Relaxed structures from a DFT study of these cases:
- isopropoxodimethylaluminium adsorbed on a full inhibitor layer of acetic acid (bound by AcOH → C2H3O2* + ½ H2; 7.6 per nm²) on bare Ru(0001)
- the reaction [C2H3O2]* + AlMe2(OiPr) → Me* + [C2H3O2]AlMe(OiPr)* (AlMe2(OiPr) = isopropoxodimethylaluminium) at a full inhibitor layer of acetic acid (bound by AcOH → C2H3O2* + ½ H2; 7.6 per nm²) on bare Ru(0001)
- the reaction AlMe2(OiPr) → AlMe(OiPr)* + Me* (AlMe2(OiPr) = isopropoxodimethylaluminium) at a full inhibitor layer of acetic acid (bound by AcOH → C2H3O2* + ½ H2; 7.6 per nm²) on bare Ru(0001)
- isopropoxodimethylaluminium adsorbed on a full inhibitor layer of acetic acid (bound by AcOH → C2H3O2* + ½ H2; 7.6 per nm²), less one molecule per cell, on bare Ru(0001)
- the reaction [C2H3O2]* + AlMe2(OiPr) → Me* + [C2H3O2]AlMe(OiPr)* (AlMe2(OiPr) = isopropoxodimethylaluminium) at a full inhibitor layer of acetic acid (bound by AcOH → C2H3O2* + ½ H2; 7.6 per nm²), less one molecule per cell, on bare Ru(0001)
- the reaction AlMe2(OiPr) → AlMe(OiPr)* + Me* (AlMe2(OiPr) = isopropoxodimethylaluminium) at a full inhibitor layer of acetic acid (bound by AcOH → C2H3O2* + ½ H2; 7.6 per nm²), less one molecule per cell, on bare Ru(0001)

They can include metastable forms and reference structures, such as a clean host or a free molecule. Learned potentials proposed many of the starting structures, and made any amorphous part.

A slab (AlC27H46O23Ru100), relaxed in r2SCAN+rVV10 with the first 50 atoms held:
197
Lattice="13.485 0 0 -6.7425 11.6784 0 0 0 30" pbc="T T F"
Ru 0 1.557 6
Ru 2.697 1.557 6
Ru 5.394 1.557 6
Ru 8.091 1.557 6
Ru 10.788 1.557 6
Ru -1.349 3.893 6
Ru 1.348 3.893 6
Ru 4.045 3.893 6
Ru 6.742 3.893 6
Ru 9.439 3.893 6
Ru -2.697 6.229 6
Ru 0 6.229 6
Ru 2.697 6.229 6
Ru 5.394 6.229 6
Ru 8.091 6.229 6
Ru -4.046 8.564 6
Ru -1.349 8.564 6
Ru 1.348 8.564 6
Ru 4.045 8.564 6
Ru 6.742 8.564 6
Ru -5.394 10.9 6
Ru -2.697 10.9 6
Ru 0 10.9 6
Ru 2.697 10.9 6
Ru 5.394 10.9 6
Ru 1.348 0.779 8.126
Ru 4.045 0.779 8.126
Ru 6.742 0.779 8.126
Ru 9.439 0.779 8.126
Ru 12.136 0.779 8.126
Ru 0 3.114 8.126
Ru 2.697 3.114 8.126
Ru 5.394 3.114 8.126
Ru 8.091 3.114 8.126
Ru 10.788 3.114 8.126
Ru -1.349 5.45 8.126
Ru 1.348 5.45 8.126
Ru 4.045 5.45 8.126
Ru 6.742 5.45 8.126
Ru 9.439 5.45 8.126
Ru -2.697 7.786 8.126
Ru 0 7.786 8.126
Ru 2.697 7.786 8.126
Ru 5.394 7.786 8.126
Ru 8.091 7.786 8.126
Ru -4.046 10.121 8.126
Ru -1.349 10.121 8.126
Ru 1.348 10.121 8.126
Ru 4.045 10.121 8.126
Ru 6.742 10.121 8.126
Ru 0.003 1.563 10.244
Ru 6.737 3.883 10.243
Ru 9.442 3.883 10.238
Ru 8.091 6.233 10.236
Ru -4.041 8.56 10.247
Ru 4.045 8.558 10.249
Ru 6.744 8.56 10.219
Ru -5.397 10.903 10.244
Ru 5.391 10.907 10.241
Ru 2.701 1.56 10.264
Ru 5.4 1.56 10.27
Ru 8.09 1.552 10.27
Ru 10.789 1.559 10.26
Ru -1.351 3.895 10.252
Ru 1.354 3.9 10.261
Ru 4.049 3.891 10.272
Ru -2.699 6.231 10.254
Ru 0.002 6.23 10.259
Ru 2.701 6.221 10.268
Ru 5.387 6.218 10.262
Ru -1.351 8.567 10.258
Ru 1.355 8.564 10.257
Ru -2.696 10.9 10.258
Ru -0.005 10.9 10.265
Ru 2.696 10.903 10.259
Ru 1.343 0.743 12.285
Ru 4.064 0.793 12.306
Ru 6.772 0.756 12.316
Ru 9.488 0.792 12.316
Ru 12.139 0.776 12.281
Ru 0.016 3.116 12.279
Ru 2.658 3.12 12.318
Ru 5.392 3.096 12.324
Ru 8.097 3.139 12.272
Ru 10.798 3.147 12.295
Ru -1.375 5.449 12.289
Ru 6.745 5.449 12.262
Ru 1.332 5.482 12.314
Ru 4.073 5.452 12.326
Ru 9.404 5.462 12.251
Ru -2.71 7.793 12.294
Ru 0.019 7.778 12.287
Ru 2.738 7.801 12.301
Ru 5.451 7.793 12.273
Ru 8.06 7.801 12.286
Ru -4.082 10.137 12.292
Ru -1.378 10.093 12.313
Ru 1.336 10.132 12.298
Ru 4.055 10.094 12.29
Ru 6.728 10.07 12.261
O 8.247 4.481 14.013
C 6.765 8.547 14.008
O 12.024 0.741 14.339
O 0.137 3.092 14.322
O 0.121 7.652 14.337
O 1.324 0.515 14.353
O 6.932 0.552 14.392
O 9.78 0.806 14.4
O 4.168 0.943 14.377
O 5.307 2.88 14.407
O 2.378 3.095 14.417
O 10.823 3.406 14.391
O -1.576 5.363 14.36
O 4.015 5.387 14.393
O 1.223 5.701 14.401
O 2.96 7.95 14.394
O -2.709 7.954 14.352
H 5.925 7.968 14.435
H 7.692 8.107 14.438
H 6.677 9.579 14.408
O -1.548 9.881 14.384
O 4.077 9.891 14.378
O -4.288 10.266 14.381
O 1.263 10.263 14.367
C 10.921 0.767 14.945
C 1.235 3.04 14.942
C 0.679 6.699 14.944
C -2.171 8.934 14.94
C 4.756 1.887 14.968
C -2.144 4.411 14.956
C 3.543 8.91 14.964
C -4.869 11.23 14.95
C 0.736 11.242 14.958
C 8.254 4.422 15.278
H 8.926 2.461 15.522
H 7.206 2.636 15.549
C 4.587 5.503 15.478
O 5.797 5.943 15.599
C 8.126 3.093 15.913
O 8.372 5.494 15.963
C 10.999 0.792 16.445
C 1.101 2.927 16.435
H 2.884 4.718 16.449
C 0.648 6.784 16.443
C -2.277 8.957 16.438
C -4.949 11.223 16.449
C 4.797 1.821 16.469
C -2.22 4.51 16.456
C 3.713 8.841 16.456
C 0.727 11.208 16.458
H 11.349 1.779 16.749
H 0.256 2.279 16.661
C 3.838 5.147 16.723
H -2.433 5.54 16.737
H 0.747 7.826 16.745
H 4.686 8.383 16.662
H 11.734 0.061 16.781
H 2.558 0.217 16.84
H 4.905 0.785 16.785
H 0.9 3.917 16.848
H -0.323 6.423 16.785
H -3.112 8.337 16.761
H 7.26 8.615 16.837
H -2.408 9.98 16.787
H -4.779 10.227 16.845
H 1.538 10.585 16.828
H -0.218 10.766 16.777
H -5.922 11.596 16.766
H 7.536 0.536 16.871
H 10.031 0.601 16.904
H 3.853 2.202 16.858
H 5.596 2.435 16.88
H 2.002 2.536 16.897
H 10.499 3.855 16.861
H -1.254 4.222 16.873
H 1.431 6.184 16.895
H 2.938 8.232 16.913
H -1.355 8.561 16.865
H 3.724 9.838 16.889
H 8.134 3.164 16.997
Al 6.974 6.074 16.961
H 4.436 4.468 17.329
H 3.695 6.05 17.324
C 7.262 7.875 17.64
O 6.589 4.856 18.121
H 8.225 7.96 18.156
H 6.498 8.178 18.363
H 8.783 4.05 19.388
C 6.778 4.849 19.516
H 7.511 2.826 19.556
H 5.08 3.577 19.883
C 7.836 3.818 19.883
H 4.708 5.307 19.932
H 7.128 5.839 19.856
C 5.451 4.554 20.202
H 8.009 3.789 20.961
H 5.557 4.547 21.289

A slab (AlC27H46O23Ru100), relaxed in r2SCAN+rVV10 with the first 50 atoms held:
197
Lattice="13.485 0 0 -6.7425 11.6784 0 0 0 30" pbc="T T F"
Ru 0 1.557 6
Ru 2.697 1.557 6
Ru 5.394 1.557 6
Ru 8.091 1.557 6
Ru 10.788 1.557 6
Ru -1.349 3.893 6
Ru 1.348 3.893 6
Ru 4.045 3.893 6
Ru 6.742 3.893 6
Ru 9.439 3.893 6
Ru -2.697 6.229 6
Ru 0 6.229 6
Ru 2.697 6.229 6
Ru 5.394 6.229 6
Ru 8.091 6.229 6
Ru -4.046 8.564 6
Ru -1.349 8.564 6
Ru 1.348 8.564 6
Ru 4.045 8.564 6
Ru 6.742 8.564 6
Ru -5.394 10.9 6
Ru -2.697 10.9 6
Ru 0 10.9 6
Ru 2.697 10.9 6
Ru 5.394 10.9 6
Ru 1.348 0.779 8.126
Ru 4.045 0.779 8.126
Ru 6.742 0.779 8.126
Ru 9.439 0.779 8.126
Ru 12.136 0.779 8.126
Ru 0 3.114 8.126
Ru 2.697 3.114 8.126
Ru 5.394 3.114 8.126
Ru 8.091 3.114 8.126
Ru 10.788 3.114 8.126
Ru -1.349 5.45 8.126
Ru 1.348 5.45 8.126
Ru 4.045 5.45 8.126
Ru 6.742 5.45 8.126
Ru 9.439 5.45 8.126
Ru -2.697 7.786 8.126
Ru 0 7.786 8.126
Ru 2.697 7.786 8.126
Ru 5.394 7.786 8.126
Ru 8.091 7.786 8.126
Ru -4.046 10.121 8.126
Ru -1.349 10.121 8.126
Ru 1.348 10.121 8.126
Ru 4.045 10.121 8.126
Ru 6.742 10.121 8.126
Ru 0.003 1.563 10.244
Ru 6.737 3.883 10.242
Ru 9.442 3.884 10.239
Ru 8.09 6.233 10.236
Ru -4.042 8.56 10.247
Ru 4.045 8.559 10.248
Ru 6.744 8.56 10.219
Ru -5.398 10.902 10.245
Ru 5.391 10.907 10.241
Ru 2.702 1.56 10.265
Ru 5.399 1.559 10.269
Ru 8.09 1.552 10.269
Ru 10.788 1.559 10.259
Ru -1.351 3.895 10.252
Ru 1.353 3.9 10.261
Ru 4.049 3.891 10.272
Ru -2.699 6.231 10.254
Ru 0.002 6.229 10.259
Ru 2.7 6.221 10.268
Ru 5.388 6.219 10.262
Ru -1.35 8.568 10.258
Ru 1.355 8.564 10.257
Ru -2.695 10.901 10.259
Ru -0.004 10.9 10.265
Ru 2.696 10.902 10.259
Ru 1.343 0.744 12.286
Ru 4.065 0.794 12.308
Ru 6.772 0.756 12.315
Ru 9.486 0.792 12.318
Ru 12.138 0.776 12.281
Ru 0.015 3.116 12.279
Ru 2.658 3.12 12.318
Ru 5.392 3.096 12.322
Ru 8.098 3.138 12.272
Ru 10.797 3.146 12.296
Ru -1.375 5.448 12.29
Ru 6.744 5.448 12.262
Ru 1.332 5.482 12.315
Ru 4.073 5.454 12.327
Ru 9.404 5.464 12.252
Ru -2.711 7.794 12.294
Ru 0.019 7.779 12.288
Ru 2.738 7.801 12.301
Ru 5.451 7.792 12.274
Ru 8.061 7.8 12.287
Ru -4.082 10.136 12.292
Ru -1.377 10.094 12.313
Ru 1.336 10.132 12.298
Ru 4.056 10.094 12.29
Ru 6.728 10.071 12.262
O 8.244 4.478 14.011
C 6.766 8.547 14.007
O 12.021 0.739 14.339
O 0.136 3.091 14.324
O 0.119 7.651 14.339
O 1.324 0.515 14.353
O 6.931 0.548 14.391
O 9.777 0.812 14.402
O 4.172 0.951 14.38
O 5.311 2.888 14.402
O 2.377 3.095 14.417
O 10.822 3.404 14.391
O -1.579 5.363 14.362
O 4.011 5.388 14.396
O 1.22 5.7 14.401
O 2.958 7.95 14.392
O -2.709 7.956 14.353
H 5.928 7.968 14.438
H 7.695 8.11 14.436
H 6.678 9.581 14.405
O -1.546 9.881 14.383
O 4.075 9.891 14.378
O -4.284 10.268 14.38
O 1.265 10.261 14.367
C 10.919 0.767 14.944
C 1.234 3.038 14.942
C 0.673 6.695 14.944
C -2.169 8.935 14.94
C 4.763 1.897 14.967
C -2.146 4.41 14.956
C 3.537 8.912 14.963
C -4.865 11.232 14.95
C 0.734 11.238 14.958
C 8.238 4.421 15.277
H 7.287 2.562 15.452
C 4.572 5.51 15.485
H 9.004 2.519 15.639
O 5.778 5.96 15.614
C 8.118 3.093 15.915
O 8.353 5.494 15.96
C 11.001 0.783 16.445
C 1.103 2.921 16.436
H 2.874 4.704 16.447
C 0.628 6.769 16.444
C -2.272 8.959 16.438
C -4.939 11.225 16.449
C 4.813 1.839 16.468
C -2.222 4.505 16.457
C 3.69 8.85 16.457
C 0.721 11.204 16.458
H 0.265 2.263 16.659
C 3.818 5.153 16.727
H -2.445 5.533 16.74
H 4.663 8.402 16.681
H 11.711 0.025 16.774
H 2.596 0.189 16.836
H 4.937 0.806 16.788
H 11.387 1.755 16.754
H 0.887 3.908 16.85
H -0.357 6.434 16.771
H 0.751 7.806 16.756
H -3.101 8.333 16.764
H -2.41 9.982 16.785
H -4.803 10.222 16.842
H 1.515 10.562 16.831
H -0.236 10.787 16.774
H -5.896 11.633 16.772
H 7.553 0.53 16.87
H 10.029 0.621 16.905
H 3.866 2.209 16.861
H 2.007 2.541 16.898
H 5.607 2.465 16.868
H 10.504 3.842 16.862
H -1.253 4.227 16.874
H 1.388 6.144 16.9
H 2.912 8.236 16.903
H -1.346 8.572 16.863
H 7.192 8.628 16.851
H 3.683 9.849 16.885
H 7.997 3.179 16.991
Al 6.963 6.08 16.966
H 4.421 4.492 17.347
H 3.65 6.06 17.314
C 7.264 7.88 17.644
O 6.571 4.867 18.131
H 8.259 7.982 18.092
H 6.545 8.16 18.421
H 8.947 4.439 19.242
H 7.945 2.993 19.453
C 6.839 4.842 19.513
C 8.095 4.024 19.786
H 5.438 3.255 19.888
H 7.012 5.868 19.882
H 4.747 4.877 20.045
C 5.633 4.271 20.242
H 8.338 4.009 20.85
H 5.797 4.238 21.321
